Relaxed structures: Fm-3m PbSe(110) on Pnma GeSe(001)

3 cells of PbSe(110) on 2 of GeSe(001), with [1-1-2] along [010]; the film is strained by +2.5% and +0.6% in the plane and −1.4% along its normal. The learned potential PET-MAD placed the film on the substrate, for up to three pairs of terminations. DFT then relaxed up to 6 Å on each side of the interface, with the rest of the substrate held and the rest of the film rigid, and the same atoms of each slab alone.

The strained slab of Fm-3m PbSe(110) alone (33 Pb and 33 Se atoms), relaxed in r2SCAN+rVV10:
66
Lattice="7.5709 0 0 0 10.9043 0 0 0 34.56" pbc="T T F"
Se 0.456 5.082 6.649
Se 2.978 8.715 6.649
Se 5.501 1.446 6.651
Pb 2.724 3.483 6.694
Pb 5.248 7.118 6.691
Pb 0.2 10.752 6.692
Se 1.641 1.531 8.584
Pb 6.67 3.342 8.561
Se 4.165 5.167 8.583
Pb 1.624 6.976 8.564
Se 6.691 8.801 8.584
Pb 4.146 10.609 8.564
Se 5.515 1.444 10.938
Pb 2.825 3.405 10.939
Se 0.466 5.079 10.939
Pb 5.347 7.041 10.94
Se 2.988 8.714 10.941
Pb 0.301 10.674 10.941
Se 1.65 1.513 13
Pb 6.697 3.33 13
Se 4.174 5.147 13
Pb 1.65 6.965 13
Se 6.697 8.782 13
Pb 4.174 10.6 13
Se 5.436 1.513 15.141
Pb 2.912 3.33 15.141
Se 0.388 5.147 15.141
Pb 5.436 6.965 15.141
Se 2.912 8.782 15.141
Pb 0.388 10.6 15.141
Se 1.65 1.513 17.283
Pb 6.697 3.33 17.283
Se 4.174 5.147 17.283
Pb 1.65 6.965 17.283
Se 6.697 8.782 17.283
Pb 4.174 10.6 17.283
Se 5.436 1.513 19.425
Pb 2.912 3.33 19.425
Se 0.388 5.147 19.425
Pb 5.436 6.965 19.425
Se 2.912 8.782 19.425
Pb 0.388 10.6 19.425
Se 1.65 1.513 21.567
Pb 6.697 3.33 21.567
Se 4.174 5.147 21.567
Pb 1.65 6.965 21.567
Se 6.697 8.782 21.567
Pb 4.174 10.6 21.567
Se 5.516 1.443 23.618
Pb 2.833 3.399 23.624
Se 0.469 5.077 23.618
Pb 5.356 7.034 23.624
Se 2.992 8.712 23.618
Pb 0.309 10.669 23.624
Se 1.643 1.529 25.985
Pb 6.672 3.339 26
Se 4.167 5.164 25.985
Pb 1.625 6.974 26
Se 6.691 8.799 25.985
Pb 4.148 10.609 26
Se 5.504 1.446 27.911
Pb 2.729 3.48 27.875
Se 0.456 5.081 27.911
Pb 5.252 7.115 27.875
Se 2.98 8.716 27.911
Pb 0.205 10.749 27.875
